Relaxed point defects in SrNb2Se4 (Pbcm)

Each is one defect in a periodic cell, named by the atoms that it adds and removes. Nearby atoms may have rearranged, and its site needn't be the most stable one. Unless it was free, the lattice is the bulk crystal's, which may come from another functional.

Se in place of one Sr atom (Nb32Se65Sr15, charge -4), relaxed in r2SCAN+rVV10:
112
Lattice="0 0 -14.0731 12.2124 0 -7.0366 0 -15.4817 0" pbc="T T T"
Nb 11.149 -11.647 -19.357
Se 9.207 -9.961 -19.356
Sr 11.072 -0.019 -19.351
Se 9.198 -5.515 -19.347
Se 12.184 -13.274 -17.568
Nb 8.129 -11.593 -17.601
Se 12.168 -9.97 -17.602
Se 12.195 -5.511 -17.587
Nb 10.145 -3.865 -17.583
Se 6.1 -13.277 -17.526
Se 6.112 -2.21 -17.528
Se 9.093 -9.871 -15.894
Sr 4.902 -7.717 -15.934
Se 9.082 -5.585 -15.885
Se 3.097 -13.246 -15.817
Se 9.12 -13.214 -15.783
Nb 11.13 -11.576 -15.829
Nb 5.034 -11.527 -15.85
Sr 11.092 -7.701 -15.819
Nb 7.108 -3.926 -15.809
Se 3.099 -2.236 -15.794
Se 9.163 -2.249 -15.778
Sr 7.128 -0.015 -15.299
Se 12.138 -13.252 -14.052
Nb 2.027 -11.604 -14.056
Nb 8.115 -11.445 -14.086
Se 6.025 -9.834 -14.116
Se 6.061 -5.66 -14.118
Nb 4.011 -3.98 -14.062
Nb 10.17 -4.006 -14.088
Se 6.056 -13.073 -14.037
Se 6.049 -2.417 -13.977
Se 12.162 -2.234 -14.034
Se 7.582 -15.447 -12.327
Se 3.066 -13.256 -12.318
Se 9.118 -12.976 -12.319
Nb 5.017 -11.493 -12.32
Nb 11.199 -11.488 -12.321
Se 3.02 -9.889 -12.318
Se 9.248 -9.784 -12.317
Sr 1.011 -7.769 -12.317
Sr 7.161 -7.799 -12.317
Se 9.253 -5.726 -12.314
Se 3.041 -5.633 -12.311
Nb 7.12 -4.098 -12.311
Nb 1.051 -3.889 -12.311
Se 9.118 -2.524 -12.309
Se 3.073 -2.267 -12.311
Sr 10.608 -0.011 -12.331
Se 12.137 -13.254 -10.59
Se 6.049 -13.072 -10.595
Nb 2.026 -11.602 -10.584
Nb 8.114 -11.445 -10.555
Nb 4.008 -3.982 -10.554
Se 6.048 -2.42 -10.646
Se 0.005 -2.205 -10.551
Se 12.154 -2.236 -10.59
Se 6.024 -9.835 -10.519
Se 6.059 -5.662 -10.51
Nb 10.169 -4.013 -10.532
Sr 7.139 -0.014 -9.351
Se 9.121 -13.215 -8.852
Se 3.096 -13.245 -8.819
Nb 11.131 -11.578 -8.814
Nb 5.03 -11.524 -8.788
Se 2.936 -9.924 -8.793
Sr 11.093 -7.703 -8.811
Se 2.946 -5.558 -8.753
Nb 1.015 -3.859 -8.778
Nb 7.107 -3.93 -8.812
Se 9.16 -2.256 -8.848
Se 3.101 -2.235 -8.825
Sr 1.146 -15.459 -8.727
Se 9.094 -9.873 -8.745
Sr 4.903 -7.716 -8.696
Se 9.079 -5.591 -8.74
Se 6.099 -13.274 -7.111
Se 12.184 -13.275 -7.07
Se 0.018 -9.919 -7.076
Se 6.112 -2.215 -7.098
Nb 2.025 -11.624 -7.041
Nb 8.129 -11.594 -7.041
Se 12.169 -9.972 -7.035
Se 6.078 -9.944 -6.996
Se 0.046 -5.567 -7.035
Se 6.095 -5.534 -7.005
Se 12.194 -5.511 -7.039
Nb 4.048 -3.877 -7.033
Nb 10.142 -3.867 -7.039
Se 2.999 -13.318 -5.284
Se 9.073 -13.283 -5.283
Nb 5.068 -11.661 -5.283
Se 3.103 -9.992 -5.281
Sr 1.153 -7.797 -5.282
Sr 7.274 -7.763 -5.278
Se 3.107 -5.544 -5.272
Nb 1.039 -3.9 -5.272
Nb 7.125 -3.864 -5.273
Se 3.01 -2.203 -5.274
Se 9.097 -2.202 -5.277
Sr 5.091 -0.029 -5.282
Se 6.077 -9.946 -3.565
Nb 2.024 -11.626 -3.528
Se 0.018 -9.921 -3.488
Se 0.047 -5.569 -3.517
Se 6.097 -5.531 -3.544
Nb 4.048 -3.875 -3.51
Sr 1.143 -15.458 -1.841
Se 2.939 -9.929 -1.772
Se 2.947 -5.556 -1.795
Nb 1.014 -3.86 -1.771
Se 0.003 -2.207 -0.002

Se in place of one Sr atom (Nb32Se65Sr15, charge -3, atomic moments summing to 0.8 μB), relaxed in r2SCAN+rVV10:
112
Lattice="0 0 -14.0731 12.2124 0 -7.0366 0 -15.4817 0" pbc="T T T"
Nb 11.145 -11.645 -19.356
Se 9.202 -9.961 -19.354
Se 9.195 -5.514 -19.35
Sr 11.067 -0.02 -19.351
Se 12.181 -13.274 -17.571
Nb 8.129 -11.597 -17.6
Se 12.168 -9.972 -17.599
Se 12.194 -5.51 -17.589
Nb 10.142 -3.864 -17.585
Se 6.097 -13.277 -17.531
Se 6.109 -2.21 -17.535
Se 9.092 -9.878 -15.893
Sr 4.903 -7.715 -15.928
Se 9.08 -5.58 -15.885
Se 3.092 -13.247 -15.817
Se 9.121 -13.22 -15.788
Nb 11.126 -11.583 -15.83
Nb 5.032 -11.539 -15.847
Sr 11.09 -7.702 -15.818
Nb 7.109 -3.916 -15.81
Se 3.098 -2.233 -15.799
Se 9.163 -2.244 -15.786
Sr 7.13 -0.011 -15.369
Se 12.142 -13.259 -14.059
Nb 2.024 -11.608 -14.055
Nb 8.103 -11.454 -14.095
Se 6.019 -9.843 -14.113
Se 6.063 -5.646 -14.115
Nb 4.014 -3.965 -14.063
Nb 10.167 -3.993 -14.097
Se 6.053 -13.091 -14.038
Se 6.053 -2.394 -13.981
Se 12.165 -2.234 -14.044
Se 7.742 -15.447 -12.318
Se 3.06 -13.263 -12.317
Se 9.075 -12.994 -12.316
Nb 5.014 -11.503 -12.32
Nb 11.187 -11.525 -12.32
Se 3.019 -9.897 -12.317
Se 9.24 -9.808 -12.318
Sr 1.017 -7.766 -12.317
Sr 7.165 -7.797 -12.316
Se 9.247 -5.706 -12.314
Se 3.047 -5.623 -12.313
Nb 7.117 -4.08 -12.312
Nb 1.052 -3.887 -12.311
Se 9.119 -2.513 -12.314
Se 3.07 -2.258 -12.313
Sr 10.716 -0.013 -12.318
Se 12.142 -13.26 -10.577
Se 6.052 -13.091 -10.597
Nb 2.025 -11.608 -10.583
Nb 4.013 -3.966 -10.558
Se 6.052 -2.394 -10.647
Se 0.003 -2.209 -10.556
Se 12.162 -2.234 -10.583
Nb 8.103 -11.453 -10.545
Se 6.019 -9.844 -10.521
Se 6.062 -5.646 -10.514
Nb 10.166 -3.995 -10.528
Sr 7.129 -0.01 -9.263
Se 3.091 -13.248 -8.816
Se 9.121 -13.22 -8.846
Nb 11.126 -11.583 -8.809
Nb 5.029 -11.54 -8.791
Se 2.938 -9.933 -8.791
Sr 11.09 -7.702 -8.811
Se 2.95 -5.551 -8.76
Nb 1.016 -3.857 -8.782
Nb 7.108 -3.917 -8.814
Se 3.099 -2.232 -8.826
Se 9.161 -2.246 -8.843
Sr 1.144 -15.463 -8.748
Se 9.092 -9.879 -8.743
Sr 4.902 -7.715 -8.702
Se 9.079 -5.581 -8.744
Se 6.096 -13.277 -7.103
Se 12.181 -13.275 -7.064
Se 0.005 -9.934 -7.065
Se 6.108 -2.211 -7.093
Nb 2.022 -11.628 -7.039
Nb 8.128 -11.598 -7.039
Se 6.073 -9.952 -7
Se 12.168 -9.972 -7.035
Se 0.043 -5.56 -7.037
Se 6.094 -5.527 -7.012
Se 12.194 -5.509 -7.04
Nb 4.045 -3.873 -7.036
Nb 10.14 -3.864 -7.04
Se 2.992 -13.318 -5.281
Se 9.072 -13.283 -5.282
Nb 5.061 -11.663 -5.283
Se 3.097 -9.993 -5.28
Sr 1.148 -7.794 -5.28
Sr 7.265 -7.76 -5.281
Se 3.103 -5.541 -5.276
Nb 1.036 -3.896 -5.274
Nb 7.123 -3.863 -5.275
Se 3.005 -2.203 -5.277
Se 9.094 -2.204 -5.279
Sr 5.074 -0.031 -5.278
Se 6.073 -9.952 -3.562
Nb 2.021 -11.628 -3.528
Se 0.004 -9.935 -3.497
Se 0.042 -5.56 -3.517
Se 6.095 -5.526 -3.543
Nb 4.046 -3.873 -3.513
Sr 1.146 -15.462 -1.814
Se 2.938 -9.935 -1.771
Se 2.951 -5.55 -1.794
Nb 1.015 -3.858 -1.769
Se 0.002 -2.209 0

Se in place of one Nb atom (Nb31Se65Sr16, charge +1), loosely relaxed in r2SCAN+rVV10:
112
Lattice="0 0 -14.0731 12.2124 0 -7.0366 0 -15.4817 0" pbc="T T T"
Nb 11.148 -11.615 -19.354
Se 9.251 -5.517 -19.351
Se 9.213 -9.934 -19.348
Sr 11.134 -0.035 -19.348
Nb 8.165 -11.6 -17.603
Se 12.211 -9.974 -17.588
Se 6.135 -5.519 -17.581
Nb 10.174 -3.839 -17.585
Se 6.132 -2.227 -17.599
Se 12.126 -13.229 -17.548
Se 9.238 -13.275 -15.876
Nb 5.142 -11.608 -15.904
Se 9.128 -9.897 -15.88
Sr 7.255 -0.004 -15.863
Se 3.155 -13.252 -15.774
Nb 11.154 -11.569 -15.798
Se 3.046 -10.031 -15.764
Sr 4.984 -7.723 -15.818
Sr 11.107 -7.671 -15.795
Se 9.128 -5.51 -15.837
Nb 7.165 -3.85 -15.825
Se 3.144 -2.2 -15.83
Se 9.233 -2.194 -15.814
Se 6.186 -13.279 -14.155
Nb 8.196 -11.604 -14.202
Se 12.209 -13.267 -14.086
Se 6.147 -9.97 -14.14
Se 6.131 -5.527 -14.082
Nb 4.072 -3.884 -14.068
Nb 10.185 -3.867 -14.066
Se 0.031 -2.199 -14.079
Se 6.124 -2.226 -14.062
Nb 2.004 -11.677 -13.911
Sr 5.045 -15.443 -12.315
Se 2.467 -13.871 -12.315
Se 9.082 -13.224 -12.316
Se 4.117 -11.759 -12.318
Nb 11.192 -11.623 -12.318
Se 9.186 -9.995 -12.316
Se 2.941 -9.684 -12.318
Sr 7.209 -7.791 -12.319
Sr 0.898 -7.63 -12.316
Se 3.093 -5.559 -12.315
Se 9.227 -5.551 -12.314
Nb 1.064 -3.863 -12.312
Nb 7.159 -3.897 -12.313
Se 3.053 -2.221 -12.315
Se 9.113 -2.226 -12.316
Sr 11.052 -0.03 -12.316
Nb 2.013 -11.679 -10.722
Nb 4.073 -3.885 -10.559
Nb 10.184 -3.866 -10.56
Se 6.124 -2.225 -10.568
Se 6.193 -13.272 -10.486
Se 12.206 -13.268 -10.548
Se 6.155 -9.973 -10.497
Se 0.009 -5.466 -10.523
Se 6.131 -5.527 -10.55
Se 0.032 -2.199 -10.549
Nb 8.197 -11.602 -10.434
Se 3.05 -10.031 -8.863
Sr 1.188 -15.461 -8.823
Sr 7.256 -15.479 -8.771
Se 3.16 -13.252 -8.85
Nb 11.16 -11.569 -8.833
Sr 4.988 -7.725 -8.813
Sr 11.104 -7.672 -8.835
Se 3.015 -5.523 -8.792
Se 9.128 -5.508 -8.793
Nb 1.069 -3.831 -8.779
Nb 7.165 -3.849 -8.8
Se 3.145 -2.201 -8.8
Se 9.232 -2.192 -8.814
Se 9.237 -13.267 -8.745
Nb 5.15 -11.608 -8.736
Se 9.13 -9.903 -8.739
Se 12.12 -13.234 -7.082
Nb 2.057 -11.635 -7.071
Se 6.131 -13.284 -7.001
Nb 8.157 -11.6 -7.021
Se 12.203 -9.969 -7.042
Se 0.027 -9.949 -7.028
Se 6.107 -9.944 -6.99
Se 0.035 -5.505 -7.035
Se 6.135 -5.519 -7.049
Nb 4.08 -3.871 -7.037
Nb 10.173 -3.838 -7.04
Se 0.027 -2.199 -7.026
Se 6.132 -2.226 -7.031
Se 3.004 -13.284 -5.278
Se 9.113 -13.282 -5.277
Nb 5.089 -11.639 -5.277
Se 3.093 -10 -5.277
Sr 1.173 -7.734 -5.28
Sr 7.271 -7.713 -5.279
Se 3.135 -5.533 -5.278
Nb 1.062 -3.875 -5.276
Nb 7.171 -3.885 -5.276
Se 3.022 -2.221 -5.279
Se 9.117 -2.188 -5.278
Sr 4.976 -0.058 -5.277
Se 6.133 -13.285 -3.553
Se 6.111 -9.945 -3.563
Nb 2.055 -11.635 -3.486
Se 0.025 -9.949 -3.532
Se 0.035 -5.504 -3.522
Nb 4.08 -3.871 -3.516
Se 0.026 -2.198 -3.532
Se 3.013 -5.522 -1.766
Nb 1.067 -3.83 -1.773
Sr 1.183 -15.461 -1.737
Se 0.009 -5.466 -0.034

Se in place of one Nb atom (Nb31Se65Sr16, charge -1, atomic moments summing to 1.6 μB), relaxed in r2SCAN+rVV10:
112
Lattice="0 0 -14.0731 12.2124 0 -7.0366 0 -15.4817 0" pbc="T T T"
Nb 11.111 -11.649 -19.368
Se 9.202 -9.941 -19.354
Sr 11.188 -0.015 -19.362
Se 9.252 -5.539 -19.338
Nb 8.132 -11.595 -17.618
Se 12.206 -10.007 -17.621
Se 6.149 -5.515 -17.569
Nb 10.196 -3.861 -17.583
Se 6.141 -2.207 -17.602
Se 12.017 -13.277 -17.524
Nb 5.112 -11.596 -15.889
Se 9.085 -9.887 -15.882
Sr 7.23 -15.439 -15.831
Se 9.181 -13.234 -15.844
Nb 11.121 -11.56 -15.827
Sr 4.986 -7.756 -15.816
Sr 11.092 -7.704 -15.845
Se 9.135 -5.498 -15.821
Nb 7.172 -3.825 -15.82
Se 3.141 -2.204 -15.828
Se 9.243 -2.177 -15.83
Se 6.122 -13.251 -14.12
Se 12.196 -13.253 -14.109
Nb 1.865 -11.799 -14.132
Nb 8.158 -11.561 -14.142
Se 6.073 -9.936 -14.091
Se 0.053 -5.532 -14.07
Se 6.145 -5.502 -14.087
Nb 4.093 -3.873 -14.068
Nb 10.194 -3.846 -14.066
Se 0.047 -2.244 -14.06
Se 6.123 -2.191 -14.04
Se 2.25 -14.004 -12.452
Se 2.954 -10.152 -12.439
Se 9.247 -9.919 -12.359
Sr 7.227 -7.777 -12.375
Sr 11.08 -15.48 -12.314
Sr 4.899 -15.303 -12.311
Se 9.109 -13.198 -12.336
Nb 11.199 -11.6 -12.337
Sr 1.16 -7.763 -12.282
Se 3.156 -5.556 -12.305
Se 9.233 -5.524 -12.315
Nb 1.093 -3.895 -12.306
Nb 7.167 -3.87 -12.305
Se 3.066 -2.233 -12.309
Se 9.134 -2.205 -12.305
Se 4.459 -11.817 -11.498
Nb 1.927 -11.817 -10.66
Se 12.202 -13.261 -10.564
Nb 10.204 -3.861 -10.554
Se 0.045 -2.225 -10.566
Se 6.134 -2.184 -10.567
Se 6.299 -13.314 -10.467
Nb 8.236 -11.51 -10.511
Se 0.041 -5.516 -10.541
Se 6.146 -5.51 -10.545
Nb 4.1 -3.868 -10.547
Se 6.349 -9.683 -10.366
Sr 1.178 -15.444 -8.874
Se 2.974 -9.991 -8.926
Se 3.153 -13.294 -8.804
Se 9.194 -13.221 -8.807
Nb 5.144 -11.542 -8.846
Nb 11.14 -11.548 -8.841
Sr 4.952 -7.712 -8.771
Sr 11.126 -7.686 -8.805
Se 3.022 -5.505 -8.791
Se 9.139 -5.514 -8.801
Nb 1.07 -3.837 -8.787
Nb 7.177 -3.838 -8.8
Se 3.143 -2.193 -8.792
Se 9.265 -2.205 -8.789
Se 9.149 -9.876 -8.735
Sr 7.298 -0.017 -8.707
Se 11.968 -13.272 -7.157
Se 6.088 -13.232 -7.063
Nb 2.047 -11.615 -7.094
Se 0.02 -9.936 -7.062
Nb 8.143 -11.583 -7.037
Se 12.189 -9.973 -7.029
Se 6.079 -9.942 -7.01
Se 0.028 -5.505 -7.044
Se 6.149 -5.508 -7.043
Nb 4.087 -3.865 -7.029
Nb 10.203 -3.879 -7.028
Se 0.043 -2.189 -7.03
Se 6.143 -2.224 -7.014
Se 2.985 -13.279 -5.324
Se 9.062 -13.301 -5.296
Nb 5.054 -11.624 -5.296
Se 3.09 -9.961 -5.324
Sr 1.151 -7.742 -5.302
Sr 7.26 -7.739 -5.285
Se 3.137 -5.535 -5.275
Nb 1.069 -3.874 -5.275
Nb 7.188 -3.884 -5.264
Se 3.033 -2.217 -5.272
Se 9.157 -2.208 -5.28
Sr 4.97 -0.016 -5.292
Se 6.103 -13.269 -3.558
Nb 2.041 -11.616 -3.559
Se 6.079 -9.94 -3.566
Se 0.021 -9.924 -3.549
Se 0.042 -5.512 -3.522
Nb 4.093 -3.868 -3.514
Se 0.049 -2.196 -3.513
Se 3.136 -13.277 -1.825
Se 3.039 -5.525 -1.762
Nb 1.077 -3.856 -1.759
Se 2.987 -10.032 -1.728
Sr 1.188 -15.442 -1.641

Se in place of one Nb atom (Nb31Se65Sr16, charge -3), loosely relaxed in r2SCAN+rVV10:
112
Lattice="0 0 -14.0731 12.2124 0 -7.0366 0 -15.4817 0" pbc="T T T"
Sr 11.175 -15.434 -19.358
Se 9.224 -9.885 -19.351
Se 9.236 -5.524 -19.355
Nb 11.129 -11.593 -19.349
Se 6.153 -13.265 -17.615
Nb 8.163 -11.558 -17.61
Se 6.134 -5.513 -17.568
Nb 10.172 -3.849 -17.588
Se 6.141 -2.208 -17.591
Se 12.019 -13.197 -17.501
Nb 5.19 -11.6 -15.855
Sr 7.266 -15.429 -15.83
Se 3.203 -13.28 -15.757
Se 9.212 -13.209 -15.836
Nb 11.136 -11.526 -15.781
Se 9.103 -9.87 -15.84
Sr 4.971 -7.787 -15.776
Sr 11.112 -7.718 -15.796
Se 9.135 -5.503 -15.825
Nb 7.163 -3.835 -15.812
Se 3.139 -2.198 -15.818
Se 9.233 -2.183 -15.822
Se 3.039 -10.073 -15.706
Se 6.23 -13.257 -14.126
Nb 8.216 -11.56 -14.085
Se 6.124 -9.931 -14.088
Se 6.143 -5.525 -14.076
Nb 4.081 -3.896 -14.068
Nb 10.196 -3.848 -14.067
Se 0.027 -2.216 -14.064
Se 6.106 -2.196 -14.039
Nb 2.023 -11.785 -13.87
Sr 11.119 -15.466 -12.319
Sr 4.821 -15.23 -12.318
Se 2 -14.327 -12.306
Se 9.157 -13.23 -12.315
Se 4.145 -12.133 -12.313
Nb 11.239 -11.612 -12.313
Se 9.287 -9.924 -12.307
Se 2.843 -9.757 -12.312
Sr 7.226 -7.852 -12.315
Sr 0.878 -7.696 -12.321
Se 3.096 -5.583 -12.318
Se 9.227 -5.529 -12.316
Nb 1.064 -3.887 -12.314
Nb 7.163 -3.876 -12.315
Se 3.063 -2.26 -12.316
Se 9.132 -2.197 -12.319
Nb 2.005 -11.784 -10.762
Se 6.143 -5.525 -10.557
Nb 4.08 -3.898 -10.562
Nb 10.195 -3.846 -10.564
Se 0.023 -2.219 -10.569
Se 6.105 -2.197 -10.594
Se 6.236 -13.257 -10.5
Nb 8.234 -11.568 -10.524
Se 0.03 -9.992 -10.536
Se 6.136 -9.938 -10.53
Se 0.006 -5.488 -10.521
Sr 1.216 -15.399 -8.979
Se 3.203 -13.278 -8.871
Nb 11.115 -11.529 -8.859
Se 3.046 -10.074 -8.925
Sr 4.977 -7.787 -8.854
Sr 7.256 -15.434 -8.799
Se 9.215 -13.236 -8.774
Nb 5.196 -11.603 -8.772
Se 9.094 -9.85 -8.778
Sr 11.113 -7.72 -8.832
Se 3.024 -5.528 -8.784
Se 9.137 -5.499 -8.809
Nb 1.068 -3.836 -8.787
Nb 7.163 -3.835 -8.816
Se 3.139 -2.202 -8.814
Se 9.231 -2.182 -8.811
Se 0.019 -13.266 -7.07
Se 12.023 -13.189 -7.131
Nb 2.089 -11.646 -7.073
Se 6.134 -5.514 -7.063
Se 6.155 -13.267 -7.006
Nb 8.164 -11.561 -7.027
Se 0.078 -9.935 -7.028
Se 6.093 -9.927 -6.998
Se 0.037 -5.5 -7.032
Nb 4.084 -3.859 -7.04
Nb 10.172 -3.844 -7.041
Se 0.046 -2.176 -7.049
Se 6.138 -2.21 -7.039
Se 3.022 -13.299 -5.28
Se 9.098 -13.251 -5.278
Nb 5.091 -11.633 -5.276
Se 3.108 -9.993 -5.277
Sr 1.185 -7.757 -5.278
Sr 7.238 -7.74 -5.279
Se 3.133 -5.517 -5.278
Nb 1.067 -3.854 -5.278
Nb 7.171 -3.876 -5.277
Se 3.04 -2.199 -5.281
Se 9.134 -2.184 -5.278
Sr 5.011 -0.009 -5.273
Se 6.094 -9.926 -3.552
Se 0.017 -13.27 -3.487
Nb 2.086 -11.648 -3.49
Se 0.079 -9.938 -3.524
Se 0.035 -5.498 -3.527
Nb 4.086 -3.857 -3.515
Se 0.046 -2.174 -3.513
Se 3.024 -5.524 -1.777
Nb 1.068 -3.833 -1.77
Sr 1.209 -15.396 -1.596
Se 0.027 -9.999 -0.023
Se 0.006 -5.484 -0.041

Se in place of one Nb atom (Nb31Se65Sr16, charge -5), relaxed in r2SCAN+rVV10:
112
Lattice="0 0 -14.0731 12.2124 0 -7.0366 0 -15.4817 0" pbc="T T T"
Nb 11.137 -11.522 -19.352
Se 9.194 -2.212 -19.351
Sr 11.159 -15.396 -19.344
Se 9.253 -5.545 -19.348
Se 6.098 -13.238 -17.584
Se 12.154 -13.113 -17.563
Nb 8.151 -11.565 -17.591
Se 12.101 -9.822 -17.572
Se 6.169 -5.499 -17.574
Nb 10.216 -3.879 -17.583
Se 6.174 -2.183 -17.595
Se 9.236 -13.24 -15.867
Nb 5.072 -11.539 -15.864
Sr 7.256 -15.372 -15.783
Se 3.096 -13.16 -15.782
Nb 11.123 -11.505 -15.825
Se 9.062 -9.864 -15.829
Sr 5.063 -7.764 -15.771
Sr 11.07 -7.697 -15.761
Se 9.154 -5.492 -15.817
Nb 7.203 -3.822 -15.824
Se 3.174 -2.213 -15.797
Se 9.269 -2.17 -15.839
Se 6.095 -13.242 -14.08
Nb 8.181 -11.601 -14.126
Nb 1.953 -11.44 -14.105
Se 6.087 -9.948 -14.058
Se 6.23 -5.538 -14.082
Nb 4.147 -3.959 -14.09
Nb 10.232 -3.839 -14.07
Se 12.201 -9.917 -14.037
Se 0.063 -2.271 -14.025
Se 6.146 -2.214 -14.039
Sr 11.164 -15.435 -12.315
Sr 4.873 -15.317 -12.313
Se 1.948 -15.162 -12.307
Se 9.109 -13.27 -12.318
Se 3.098 -12.821 -12.314
Nb 11.189 -11.636 -12.318
Se 9.224 -9.987 -12.317
Se 3.12 -9.813 -12.317
Sr 7.234 -7.883 -12.318
Sr 1.1 -7.804 -12.315
Se 3.193 -5.652 -12.315
Se 9.277 -5.534 -12.315
Nb 1.12 -3.968 -12.312
Nb 7.22 -3.883 -12.312
Se 3.158 -2.421 -12.314
Se 9.179 -2.189 -12.314
Se 6.097 -9.953 -10.568
Se 12.201 -9.919 -10.595
Nb 10.233 -3.841 -10.555
Se 0.064 -2.268 -10.602
Se 6.144 -2.216 -10.587
Se 6.107 -13.244 -10.546
Nb 8.187 -11.603 -10.508
Nb 1.947 -11.435 -10.532
Se 0.053 -5.548 -10.519
Se 6.23 -5.539 -10.548
Nb 4.147 -3.962 -10.535
Sr 1.242 -15.396 -9.06
Se 3.102 -13.157 -8.857
Sr 5.064 -7.761 -8.86
Sr 11.076 -7.7 -8.868
Sr 7.263 -15.379 -8.844
Se 9.242 -13.245 -8.763
Nb 5.087 -11.54 -8.771
Nb 11.125 -11.506 -8.807
Se 3.014 -9.864 -8.763
Se 9.066 -9.862 -8.801
Se 3.061 -5.548 -8.751
Se 9.157 -5.494 -8.811
Nb 1.102 -3.853 -8.797
Nb 7.203 -3.826 -8.801
Se 3.174 -2.215 -8.831
Se 9.27 -2.177 -8.787
Se 0.006 -13.253 -7.097
Se 12.157 -13.113 -7.062
Nb 2.046 -11.57 -7.052
Se 12.105 -9.826 -7.058
Se 6.169 -5.5 -7.052
Se 0.085 -2.167 -7.062
Se 6.1 -13.245 -7.047
Nb 8.147 -11.568 -7.05
Se 6.093 -9.919 -7.009
Se 0.072 -5.493 -7.025
Nb 4.119 -3.85 -7.033
Nb 10.217 -3.881 -7.038
Se 6.173 -2.185 -7.032
Sr 5.013 -15.439 -5.274
Se 2.989 -13.26 -5.285
Se 9.11 -13.226 -5.281
Nb 5.076 -11.612 -5.284
Se 3.117 -9.945 -5.283
Se 9.164 -9.901 -5.282
Sr 1.202 -7.766 -5.281
Sr 7.226 -7.745 -5.279
Se 3.16 -5.51 -5.276
Nb 7.205 -3.866 -5.274
Nb 1.102 -3.84 -5.275
Se 3.075 -2.184 -5.278
Se 0.007 -13.254 -3.463
Nb 2.046 -11.572 -3.517
Se 6.091 -9.924 -3.549
Se 0.073 -5.492 -3.53
Nb 4.12 -3.85 -3.517
Se 0.085 -2.168 -3.493
Se 3.006 -9.864 -1.804
Se 3.062 -5.548 -1.803
Nb 1.103 -3.853 -1.754
Sr 1.235 -15.398 -1.497
Se 0.055 -5.55 -0.037

Se in place of one Nb atom (Nb31Se65Sr16, charge -7), relaxed in r2SCAN+rVV10:
112
Lattice="0 0 -14.0731 12.2124 0 -7.0366 0 -15.4817 0" pbc="T T T"
Se 12.159 -5.56 -21.05
Sr 11.024 -15.441 -19.41
Nb 11.061 -11.641 -19.379
Se 9.221 -5.546 -19.337
Se 9.097 -2.216 -19.311
Se 12.175 -13.237 -17.604
Nb 8.161 -11.465 -17.64
Se 12.199 -9.97 -17.631
Se 6.148 -5.558 -17.595
Nb 10.166 -3.882 -17.562
Se 6.129 -2.308 -17.574
Se 12.204 -2.205 -17.598
Se 6.113 -13.046 -17.517
Se 4.386 -15.351 -15.888
Nb 5.012 -11.317 -15.893
Sr 7.247 -15.405 -15.798
Se 9.149 -13.141 -15.843
Nb 11.159 -11.549 -15.832
Se 9.128 -9.829 -15.835
Sr 5.074 -7.666 -15.828
Sr 11.172 -7.732 -15.83
Se 9.145 -5.559 -15.796
Nb 7.168 -3.898 -15.805
Se 9.208 -2.21 -15.807
Se 2.843 -12.548 -15.581
Se 12.161 -13.268 -14.072
Se 6.067 -13.033 -14.15
Nb 8.139 -11.479 -14.068
Se 6.113 -2.284 -14.052
Se 0.024 -2.22 -14.071
Se 12.205 -9.932 -14.048
Se 6.068 -9.828 -14.023
Se 6.141 -5.547 -14.021
Nb 4.044 -3.939 -14.044
Nb 10.17 -3.869 -14.043
Sr 4.853 -15.347 -12.675
Se 9.06 -13.255 -12.365
Sr 1.14 -7.898 -12.417
Se 2.967 -13.191 -12.319
Nb 11.136 -11.61 -12.311
Nb 5.073 -11.55 -12.26
Se 9.212 -9.902 -12.28
Se 3.079 -5.57 -12.26
Se 9.212 -5.536 -12.277
Nb 1.029 -3.894 -12.298
Nb 7.151 -3.89 -12.276
Se 3.012 -2.234 -12.316
Se 9.105 -2.191 -12.305
Sr 11.083 -15.443 -12.192
Se 3.151 -9.872 -12.193
Sr 7.231 -7.779 -12.24
Se 6.072 -13.282 -10.59
Se 6.066 -2.171 -10.585
Se 12.21 -13.197 -10.509
Nb 2.071 -11.61 -10.49
Nb 8.126 -11.61 -10.548
Se 6.114 -9.942 -10.503
Se 12.093 -9.941 -10.535
Se 12.14 -5.562 -10.535
Se 0.021 -5.531 -10.538
Se 6.1 -5.502 -10.509
Nb 4.038 -3.863 -10.523
Nb 10.143 -3.84 -10.523
Sr 1.091 -15.399 -8.827
Sr 7.086 -15.415 -8.766
Se 3.103 -13.313 -8.759
Se 9.125 -13.304 -8.801
Nb 5.031 -11.606 -8.796
Nb 11.021 -11.583 -8.783
Se 2.97 -9.933 -8.767
Se 9.012 -9.907 -8.801
Sr 4.898 -7.739 -8.836
Se 2.978 -5.504 -8.762
Se 9.084 -5.491 -8.772
Nb 1.018 -3.838 -8.766
Nb 7.113 -3.804 -8.772
Se 3.078 -2.182 -8.766
Se 9.177 -2.147 -8.767
Sr 11.036 -7.795 -8.686
Se 12.071 -13.325 -7.054
Nb 2.042 -11.615 -7.056
Se 6.079 -9.942 -7.073
Se 6.079 -5.51 -7.063
Se 6.051 -13.256 -6.979
Nb 8.127 -11.6 -7.031
Se 0.013 -5.526 -6.997
Nb 4.033 -3.857 -7.005
Nb 10.147 -3.849 -7.012
Se 0.003 -2.19 -6.978
Se 6.07 -2.18 -6.957
Se 3.11 -9.884 -5.417
Sr 7.249 -7.757 -5.391
Nb 5.057 -11.542 -5.279
Se 9.228 -9.867 -5.346
Se 3.082 -5.562 -5.267
Nb 7.151 -3.914 -5.278
Se 9.002 -13.279 -5.226
Se 2.982 -13.213 -5.222
Nb 1.021 -3.89 -5.222
Se 3.011 -2.234 -5.204
Sr 1.138 -7.816 -5.127
Sr 4.909 -15.405 -4.874
Nb 2.027 -11.416 -3.593
Se 6.124 -9.79 -3.595
Nb 4.047 -3.948 -3.472
Se 0.023 -2.211 -3.444
Se 2.932 -9.464 -2.045
Sr 1.488 -15.192 -1.678
Se 2.97 -5.621 -1.712
Nb 0.968 -3.973 -1.722
Se 2.984 -2.404 -1.725
Se 0.021 -10.031 -0.036
